Relaxed surfaces of MgCO3 (R-3c)

Miller indices refer to the conventional cell with roughly a = 4.6 Å, c = 14.9 Å. A slab's termination, or an adsorbate's site, needn't be the most stable one. Unless it was free, the lattice is the bulk crystal's, which may come from another functional.

A (10-14) slab (8 C, 8 Mg and 24 O atoms), relaxed in r2SCAN:
40
Lattice="4.6364 0 0 0 7.3139 0 0 0 24.0427" pbc="T T F"
O 0.716 1.681 7.184
O 3.92 5.338 7.184
O 3.377 2.516 7.801
O 1.26 6.173 7.801
C 0.042 2.505 7.85
C 4.595 6.162 7.85
Mg 2.281 0.705 8.022
Mg 2.355 4.362 8.022
O 0.636 3.372 8.633
O 4.001 7.029 8.633
O 1.662 1.001 9.94
O 2.975 4.658 9.94
O 3.601 1.822 10.644
Mg 0.019 3.636 10.624
O 1.035 5.479 10.644
Mg 4.617 7.293 10.624
C 2.318 1.826 10.678
C 2.319 5.483 10.678
O 1.687 2.648 11.43
O 2.949 6.305 11.43
O 0.631 0.291 12.612
O 4.006 3.948 12.612
C 0 1.113 13.365
O 3.354 1.117 13.398
Mg 2.338 2.96 13.418
C 0 4.77 13.365
O 1.283 4.774 13.398
Mg 2.299 6.617 13.418
O 0.657 1.938 14.103
O 3.98 5.595 14.103
O 2.954 3.224 15.41
O 1.682 6.881 15.41
Mg 0.037 2.235 16.021
Mg 4.599 5.891 16.021
C 2.276 0.434 16.192
O 3.578 0.423 16.242
O 1.059 4.08 16.242
C 2.36 4.091 16.192
O 1.602 1.258 16.859
O 3.035 4.915 16.859
